Relaxed structures: amorphous Ge40As26Se34

A learned potential made each cell by melting and quenching, and DFT then relaxed it at 0 K.

A cell of the glass, with its volume free (26 As, 40 Ge and 34 Se atoms), relaxed in r2SCAN+rVV10:
100
Lattice="13.7699 0 0 0 13.7699 0 0 0 13.7699" pbc="T T T"
Ge 6.243 1.382 0.019
As 1.691 5.794 0.037
Se 13.572 4.372 0.268
Se 8.448 2.311 0.532
Ge 9.499 4.599 0.507
Ge 13.67 13.763 0.644
Se 12.061 7.708 0.977
As 5.288 13.202 1.057
Ge 1.451 10.11 1.275
Se 3.65 9.207 1.551
Se 12.416 1.71 1.702
Se 9.551 12.766 1.727
As 1.278 12.445 2.245
Se 2.62 2.335 2.424
Se 2.127 5.812 2.404
Ge 3.455 0.086 2.586
Ge 13.52 8.812 2.608
Se 5.762 4.474 2.827
Ge 10.708 0.633 3.066
As 9.082 2.558 3.167
Se 11.904 10.348 3.36
As 6.082 11.252 3.37
As 7.078 1.219 3.638
Ge 8.081 12.704 3.586
Ge 3.207 8.076 3.668
Se 7.299 9.192 3.705
Se 12.639 4.646 3.824
Se 9.145 6.368 3.872
Ge 3.897 3.51 4.028
Ge 0.854 7.143 4.186
Ge 13.195 12.246 4.162
Ge 6.977 5.554 4.625
Ge 5.637 7.742 4.652
Se 2.737 10.411 4.919
As 3.621 13.457 5.097
Ge 10.762 5.193 5.233
Ge 11.232 13.473 5.421
Se 0.283 1.546 5.618
Ge 0.295 3.923 5.633
Se 9.238 12.083 5.566
As 9.599 3.102 5.65
As 2.572 4.88 5.668
As 5.768 12.315 5.654
As 4.53 1.899 5.773
Ge 0.671 11.123 6.042
As 6.91 1.569 6.097
As 7.51 3.998 6.543
Ge 4.453 10.468 6.62
Se 13.239 9.231 6.831
Se 5.472 8.37 6.975
As 11.616 6.46 7.163
Ge 10.717 1.521 7.289
Ge 3.2 3.24 7.508
Ge 1.624 1.157 7.624
As 13.412 4.88 7.815
Ge 1.642 12.431 7.901
Se 11.812 12.408 8.215
As 4.976 4.941 8.312
Se 2.048 7.492 8.559
Ge 11.62 3.397 8.697
As 10.014 5.333 8.699
Se 9.914 9.258 8.663
As 3.637 11.31 8.717
Se 8.9 0.926 8.825
Ge 12.282 10.02 9.03
As 1.877 9.722 9.523
Se 0.251 1.262 9.597
Se 6.8 11.176 9.562
As 6.238 3.62 9.934
Ge 3.315 5.978 9.883
Se 7.474 7.312 10.029
Ge 0.173 12.557 9.966
Ge 10.288 13.099 9.99
Se 4.11 0.634 10.181
Ge 9.113 10.876 10.209
As 2.084 3.879 10.314
Ge 5.585 8.903 10.677
Ge 10.8 6.167 10.881
Ge 11.93 2.491 10.995
Ge 4.205 2.824 11.042
Se 13.123 6.692 10.966
Ge 2.288 13.284 11.431
Ge 6.483 5.529 11.51
Ge 5.961 12.012 11.719
As 2.856 9.587 11.753
Se 10.11 4.063 11.869
Se 4.41 6.719 11.918
Ge 9.016 7.547 11.948
Se 7.375 0.099 12.046
Ge 0.316 3.214 12.034
Ge 10.741 0.522 12.199
As 9.08 9.936 12.558
As 0.652 9.942 12.712
Se 12.417 12.57 12.809
Se 6.68 9.889 12.899
As 3.763 11.795 12.862
Se 1.608 1.277 13.157
Ge 0.035 7.589 13.154
Se 4.777 3.236 13.319
As 7.661 6.23 13.565

A cell of the glass, with its volume free (26 As, 40 Ge and 34 Se atoms), relaxed in r2SCAN+rVV10:
100
Lattice="13.8091 0 0 0 13.8091 0 0 0 13.8091" pbc="T T T"
As 1.22 7.795 0.015
Ge 2.524 4.133 0.221
As 11.003 2.409 0.868
Se 0.326 3.88 1.107
Se 8.245 4.901 1.13
Se 3.524 10.932 1.33
Ge 0.082 6.222 1.569
As 11.488 6.844 1.614
Se 10.233 10.237 1.664
Se 13.739 10.197 1.71
As 7.067 12.748 1.696
Ge 10.496 4.631 1.976
Se 4.197 7.16 2.117
As 9.79 0.949 2.443
As 5.566 2.975 2.361
Ge 3.777 4.761 2.36
Se 3.816 1.291 2.528
Se 0.143 0.7 2.626
Ge 5.216 11.568 2.866
Ge 1.935 10.3 3.012
Ge 8.483 11.127 2.97
Ge 12.008 11.179 3.035
Se 6.641 9.492 3.266
Ge 11.833 13.671 3.374
Ge 2.687 8.082 3.74
Ge 0.911 6.438 3.855
Se 7.396 6.307 4.154
Ge 8.906 2.501 4.291
As 2.275 4.442 4.276
Se 10.725 4.346 4.41
Se 10.985 7.956 4.612
As 6.324 2.589 4.714
Ge 0.753 13.695 4.805
Ge 4.1 1.093 5.002
Ge 4.177 12.375 4.994
As 1.867 11.528 5.105
Se 9.343 11.547 5.143
Ge 11.442 10.305 5.344
Ge 6.101 4.916 5.65
Ge 9.352 6.21 5.573
Ge 12.942 6.677 5.629
Ge 6.104 9.156 5.677
Se 12.341 13.629 5.725
Ge 3.966 7.909 5.81
As 3.718 5.439 6.111
Se 1.995 1.323 6.18
Se 9.47 1.438 6.348
Ge 7.741 13.476 6.484
Se 0.439 8.528 6.648
As 5.3 11.185 6.823
Se 8.038 8.814 7.102
Se 0.493 4.209 7.447
As 3.459 9.648 7.557
Ge 12.621 9.979 7.621
Se 6.124 0.992 7.83
As 6.906 5.054 7.977
Ge 12.644 5.97 8.099
Se 10.8 4.3 8.187
Ge 9.044 6.444 8.196
Se 13.684 11.891 8.541
Se 9.074 12.42 8.501
Se 3.804 2.926 8.941
As 4.975 6.194 9.072
Ge 7.838 2.614 9.228
Se 11.17 8.987 9.303
Ge 6.957 9.257 9.303
Ge 1.778 4.039 9.416
As 4.647 8.608 9.46
Se 3.445 12.974 9.621
Se 11.689 0.967 9.679
Ge 9.336 0.643 9.885
Ge 5.712 13.585 9.884
Ge 7.266 11.621 10.082
As 1.997 6.334 10.221
Ge 11.376 3.236 10.278
As 13.418 6.045 10.643
Se 8.032 7.809 10.847
As 0.787 2.405 10.949
Ge 0.036 11.228 10.865
Ge 6.365 1.843 11.101
As 4.439 3.348 11.218
Se 9.262 3.933 11.249
Ge 6.355 5.857 11.155
Se 2.024 10.045 11.308
As 11.913 9.81 11.436
Ge 3.237 12.075 11.843
As 13.003 3.964 11.976
Se 5.31 10.756 12.141
As 8.791 11.55 12.051
Ge 13.055 7.779 12.315
As 9.315 0.082 12.373
Se 13.703 13.078 12.383
As 2.655 2.119 12.56
Ge 2.689 6.182 12.587
Se 4.926 6.951 12.828
Se 11.003 6.773 13.089
As 7.29 1.217 13.267
Ge 8.889 3.079 13.508
Ge 1.977 13.436 13.643
As 7.117 10.869 13.758

A cell of the glass, with its volume free (26 As, 40 Ge and 34 Se atoms), relaxed in r2SCAN+rVV10:
100
Lattice="13.8326 0 0 0 13.8326 0 0 0 13.8326" pbc="T T T"
As 2.322 0.523 0.12
Ge 4.181 3.661 0.114
Se 6.948 8.814 0.344
As 10.681 1.435 0.566
Ge 5.827 6.81 0.945
Ge 11.163 12.9 0.897
Se 3.53 7.439 0.986
Se 3.845 10.899 1.049
As 6.215 0.111 1.252
Ge 3.872 13.156 1.647
As 13.207 6.67 1.826
Ge 10.997 5.594 1.937
Se 0.922 4.808 2.015
Ge 5.994 10.395 1.994
Se 7.521 3.597 2.152
As 3.661 2.97 2.436
Se 0.443 11.209 2.573
As 7.496 12.342 2.601
Se 9.499 9.396 2.713
Ge 5.881 1.974 2.799
Ge 2.701 6.26 2.85
Ge 6.358 5.521 3.024
Ge 12.039 11.978 3.054
As 13.239 2.466 3.178
Se 11.201 3.778 3.481
Ge 9.753 7.217 3.512
Se 5.584 9.155 3.913
Se 3.223 13.596 3.926
As 12.17 0.367 4.143
As 4.224 4.767 4.073
Se 1.52 8.014 4.125
As 9.635 0.457 4.172
Ge 13.295 6.663 4.351
Ge 10.29 10.85 4.505
Ge 1.596 11.867 4.582
Se 7.886 6.308 4.683
As 6.842 12.771 5.006
Ge 6.584 1.472 5.111
As 8.833 2.427 5.509
Ge 11.246 7.448 5.454
Ge 12.979 2.785 5.701
Ge 0.05 13.45 5.792
Se 0.423 5.018 5.931
Ge 5.575 10.628 5.944
Se 4.602 7.322 6.016
Se 11.736 9.653 6.1
Ge 2.904 10.366 6.123
As 9.122 12.794 6.074
Se 1.327 1.603 6.371
Ge 2.223 7.912 6.614
Se 7.921 9.409 6.755
As 10.578 5.541 6.85
As 5.228 2.26 7.057
As 6.677 4.305 7.351
Se 12.457 12.743 7.542
As 9.186 1.211 7.598
Ge 12.761 5.222 7.971
As 5.251 6.28 8.027
Se 2.504 11.91 8.063
Ge 6.899 0.978 8.405
Ge 7.238 7.806 8.39
Se 6.297 12.489 8.39
Ge 9.439 6.705 8.694
Ge 8.336 10.959 8.827
Ge 1.243 2.406 8.89
Se 12.632 3.026 8.968
Se 2.254 5.278 9.044
Se 0.695 8.569 9.048
Ge 0.288 11.974 9.108
Se 10.908 8.364 9.58
Ge 6.827 4.228 9.846
Ge 0.181 6.376 9.78
Ge 3.72 10.445 9.982
Se 6.978 9.273 10.214
Se 9.185 4.811 10.293
As 0.935 0.119 10.419
As 4.093 1.987 10.52
Se 10.739 0.219 10.643
As 6.573 1.945 10.672
Ge 13.488 10.101 10.669
Ge 3.542 4.395 10.876
As 5.458 5.902 11.127
Se 4.588 12.459 11.161
Ge 12.773 0.385 11.828
Ge 11.82 3.838 11.843
Ge 11.142 7.346 11.76
Se 1.856 10.414 11.864
Ge 10.975 10.852 11.912
As 13.221 6.038 12.049
Ge 2.436 12.773 12.044
Ge 8.933 6.386 12.344
Ge 9.127 0.518 12.504
Se 2.22 4.443 12.825
As 4.424 1.434 12.928
As 6.27 4.878 13.243
Se 12.892 12.174 13.176
As 12.857 2.146 13.505
Se 11.234 8.963 13.492
Se 9.231 11.965 13.647
Se 10.155 4.618 13.715

A cell of the glass, with its volume free (26 As, 40 Ge and 34 Se atoms), relaxed in r2SCAN+rVV10:
100
Lattice="13.7001 0 0 0 13.7001 0 0 0 13.7001" pbc="T T T"
As 2.699 10.883 0.189
Ge 12.961 1.974 0.399
Se 3.158 5.467 0.362
Se 10.294 6.32 0.38
Ge 6.166 2.487 0.5
Se 6.507 6.254 0.665
As 1.699 8.746 0.805
Ge 8.498 7.691 0.892
Ge 0.918 12.345 1.048
As 12.498 11.066 1.403
Se 2.172 2.367 1.781
Se 5.769 9.726 1.851
Se 8.53 12.081 1.916
Se 4.51 13.396 2.415
Ge 3.733 11.065 2.485
Ge 12.148 1.27 2.69
As 9.807 2.199 2.726
Ge 7.745 4.933 2.712
Ge 2.176 0.179 2.76
Se 6.185 2.98 2.809
Ge 4.722 7.613 2.792
As 8.708 8.288 3.336
As 13.505 8.617 3.323
Ge 7.504 10.509 3.429
Ge 8.911 0.065 3.576
As 12.451 12.657 3.72
As 0.289 6.253 3.838
Ge 1.598 10.288 4.105
Se 6.789 7.025 4.156
Se 13.106 2.789 4.314
Se 4.022 4.991 4.566
Se 11.712 9.256 4.83
Ge 10.754 3.025 4.891
Se 3.438 8.724 4.884
Se 6.964 0.26 5.01
As 10.473 5.489 4.991
Ge 2.349 6.605 5.187
Ge 10.541 13.189 5.249
Ge 1.95 0.469 5.292
Ge 6.935 11.544 5.8
Se 7.412 3.873 5.891
As 12.792 5.696 5.97
Se 3.879 12.88 5.976
As 13.484 13.252 6.1
Ge 0.797 11.004 6.386
Se 9.414 11.328 6.417
Ge 5.172 4.537 6.639
As 1.965 2.589 6.652
Ge 12.317 7.989 6.726
As 10.37 1.65 6.885
As 9.006 5.72 7.043
Ge 7.77 1.601 7.129
Se 4.252 2.48 7.439
Se 1.845 6.225 7.443
Ge 2.756 11.691 7.671
Se 10.218 8.063 7.897
Se 5.495 6.494 7.995
Se 0.038 9.393 8.138
Ge 10.259 3.852 8.233
As 4.239 9.812 8.183
Ge 0.489 1.116 8.255
Ge 9.25 12.659 8.671
Ge 2.259 8.247 8.785
As 12.498 4.598 9.006
Se 11.632 12.175 9.245
Se 5.866 13.437 9.316
Se 2.002 13.173 9.48
Se 8.029 10.605 9.769
Ge 3.966 1.075 10.147
Se 9.095 2.893 10.166
As 2.501 4.806 10.177
Ge 4.668 5.994 10.218
Ge 13.123 2.534 10.271
Ge 10.333 7.596 10.303
Se 8.248 6.485 10.447
As 4.047 10.101 10.642
Ge 6.013 11.655 10.866
As 10.885 1.458 10.998
Se 5.879 4.041 10.998
Ge 11.669 5.645 11.019
As 1.146 6.744 10.967
Ge 9.673 9.715 11.372
Ge 11.565 11.271 11.437
Se 13.561 9.946 11.482
As 4.972 8.02 11.721
Ge 9.471 4.969 11.999
Ge 2.597 3.819 12.408
Ge 0.178 3.562 12.468
Se 3.721 13.612 12.503
Ge 2.769 7.409 12.709
As 13.284 5.907 12.793
As 13.698 13.669 12.853
Ge 7.228 4.363 12.967
Se 7.345 0.703 13.061
Se 10.634 2.377 13.231
Se 8.145 9.621 13.195
As 5.846 12.557 13.26
As 11.513 12.678 13.452
As 13.092 8.939 13.603
Ge 3.776 2.061 13.663

A cell of the glass, with its volume free (26 As, 40 Ge and 34 Se atoms), relaxed in r2SCAN+rVV10:
100
Lattice="13.7995 0 0 0 13.7995 0 0 0 13.7995" pbc="T T T"
Se 4.538 6.186 0.335
As 6.723 0.963 0.488
Se 1.524 8.533 0.539
Ge 7.833 10.724 0.547
Ge 11.394 8.908 0.661
Ge 6.578 7.221 1.027
As 8.367 5.499 1.211
As 10.194 11.025 1.25
As 8.863 0.224 1.491
Se 10.114 2.253 1.634
Se 13.436 1.836 1.76
Ge 13.727 9.922 1.787
Ge 2.973 7.173 1.852
As 1.618 12.552 1.869
As 13.026 13.254 1.945
Ge 2.446 1.247 1.961
Ge 4.91 0.335 2.182
Se 4.561 11.755 2.419
Se 6.99 4.107 2.61
Se 9.808 8.98 2.643
Ge 6.604 10.589 2.646
Se 1.684 5.428 2.851
As 6.376 8.224 3.308
Ge 9.07 3.294 3.522
As 3.974 8.613 3.548
Se 10.528 5.174 3.799
Ge 8.19 -0.001 3.88
Se 13.458 8.704 3.917
Se 6.137 1.257 4.191
Se 1.909 1.422 4.365
As 3.381 4.659 4.408
Ge 11.321 9.508 4.529
As 12.961 13.204 4.498
Se 7.644 11.549 4.573
As 11.865 1.631 4.657
As 10.814 11.983 4.806
Se 2.059 11.284 5.123
As 9.449 1.578 5.328
Ge 3.711 6.949 5.32
Se 13.628 5.062 5.539
Ge 3.07 13.447 5.496
Ge 10.273 5.4 6.163
Ge 10.552 7.917 6.334
Ge 1.931 4.151 6.373
Ge 5.266 0.508 6.517
Se 5.69 6.95 6.621
Se 8.104 4.69 6.749
As 1.908 7.797 6.738
Se 4.894 10.651 6.862
Ge 0.376 11.886 6.856
Ge 12.438 1.848 6.999
Se 4.689 2.793 7.242
Ge 12.146 4.281 7.238
Ge 10.348 12.395 7.313
As 7.954 13.261 7.322
Ge 1.019 2.136 7.49
Se 8.69 8.908 7.463
Se 12.359 9.06 7.649
Se 2.012 13.727 7.752
Ge 3.288 9.327 8.1
Ge 2.299 5.808 8.184
Ge 6.39 11.652 8.425
Se 11.854 0.055 8.512
Ge 10.357 10.215 8.595
Ge 4.683 6.331 8.709
Ge 8.395 4.613 9.135
Se 1.458 10.606 9.074
As 5.206 13.586 9.432
Ge 7.598 0.57 9.517
Ge 3.828 2.225 9.545
As 12.378 4.872 9.545
As 10.28 6.238 9.592
Ge 0.075 8.585 9.616
Se 1.268 2.894 9.715
As 9.215 2.372 9.867
Se 4.309 8.383 10.003
Ge 0.67 6.123 10.057
As 6.383 5.528 10.323
Se 7.456 10.506 10.262
Se 5.239 3.585 11.081
Ge 10.559 9.877 11.089
Ge 8.248 12.619 11.161
Se 12.898 9.55 11.6
Ge 4.655 12.821 11.747
As 11.671 3.009 11.862
Se 10.461 12.177 11.897
Ge 10.082 5.994 12.023
Se 13.78 13.593 12.104
Se 3.138 11.078 12.219
As 9.283 2.379 12.389
As 8.123 4.591 12.676
Ge 0.518 5.79 12.712
Se 3.546 0.858 12.755
Ge 9.623 8.26 12.788
Se 1.457 3.523 13
As 7.234 8.771 13
As 6.75 12.619 13.115
Ge 13.477 1.935 13.155
As 11.936 5.013 13.26
Ge 1.928 12.892 13.279

A cell of the glass, with its volume free (26 As, 40 Ge and 34 Se atoms), relaxed in r2SCAN+rVV10:
100
Lattice="13.8481 0 0 0 13.8481 0 0 0 13.8481" pbc="T T T"
Ge 0.373 6.427 0.184
As 2.197 2.012 0.301
Se 2.702 7.582 0.555
Ge 9.223 2.15 0.768
Ge 1.653 9.736 0.802
As 8.312 4.359 0.975
Ge 3.593 12.964 1.042
Se 7.729 0.424 1.523
As 11.58 2 1.619
As 4.267 4.916 1.695
As 1.448 0.109 1.786
Ge 11.559 5.748 1.821
Se 11.368 11.519 2.017
As 5.586 9.859 2.071
As 7.972 10.514 2.078
Ge 2.364 3.488 2.241
As 0.302 4.918 2.196
As 11.685 8.201 2.227
Ge 9.137 8.33 2.345
As 4.967 12.126 2.849
Se 1.057 10.589 2.918
Ge 11.136 13.767 2.856
Se 5.822 3.664 3.024
Ge 3.597 7.089 2.95
Ge 9.492 4.982 3.09
Ge 8.777 13.83 3.559
Ge 1.217 6.511 3.774
Se 8.004 6.787 3.758
Ge 3.043 11.265 4.11
As 2.604 2.055 4.254
Ge 8.173 11.585 4.291
Ge 13.08 7.92 4.428
Se 9.976 3.375 4.838
Se 12.502 13.783 4.808
Ge 4.603 3.287 5.036
As 10.153 10.425 5.145
Ge 8.318 1.7 5.217
Se 4.03 9.424 5.198
As 0.709 3.042 5.421
As 5.412 13.827 5.42
Se 1.807 12.652 5.621
Se 11.476 6.584 5.706
Ge 1.675 5.255 5.836
Se 4.064 5.299 6.146
As 6.471 11.701 6.112
Ge 11.113 12.411 6.163
As 6.229 2.057 6.538
Ge 0.426 8.608 6.654
As 8.79 9.307 6.936
Ge 3.637 13.368 7.042
Se 9.546 0.346 7.052
Ge 2.686 9.516 7.157
As 0.839 1.68 7.521
Ge 10.818 7.992 7.541
As 0.502 6.331 7.729
Ge 7.862 12.57 7.922
Se 3.193 1.647 7.999
Se 12.429 11.879 8.021
As 10.694 4.359 8.177
Se 7.112 5.001 8.197
Se 4.158 7.959 8.195
Ge 12.663 9.487 8.211
Ge 3.183 11.485 8.581
As 8.597 3.228 8.912
Se 8.915 10.7 8.926
Se 0.626 3.35 9.219
Ge 2.363 6.875 9.287
As 10.177 6.452 9.422
Se 6.861 0.205 9.483
Se 11.698 0.956 9.682
Se 1.198 12.2 9.801
Ge 12.169 3.323 9.887
Se 4.894 10.673 10.001
Ge 5.905 5.477 10.255
Se 3.561 5.093 10.388
Se 12.361 6.509 10.475
Ge 12.971 8.958 10.68
Se 1.555 8.511 10.825
Se 6.736 7.6 10.857
Ge 5.545 12.72 10.994
Ge 8.808 3.936 11.348
As 3.853 0.645 11.52
Ge 11.091 0.488 11.884
Se 6.412 3.845 11.898
Ge 2.062 12.849 11.881
Se 10.899 11.964 11.975
Ge 12.309 4.404 12.189
Se 8.9 1.505 12.27
Se 0.874 4.731 12.351
Se 6.857 11.988 12.83
As 12.706 1.641 13.291
Ge 6.221 7.435 13.251
As 3.21 11.114 13.336
Ge 10.129 5.61 13.435
Se 13.454 9.571 13.398
Ge 5.544 10.005 13.426
Ge 0.287 13.474 13.573
As 4.541 1.12 13.845
Se 8.698 7.967 13.793
Ge 12.468 11.715 13.758
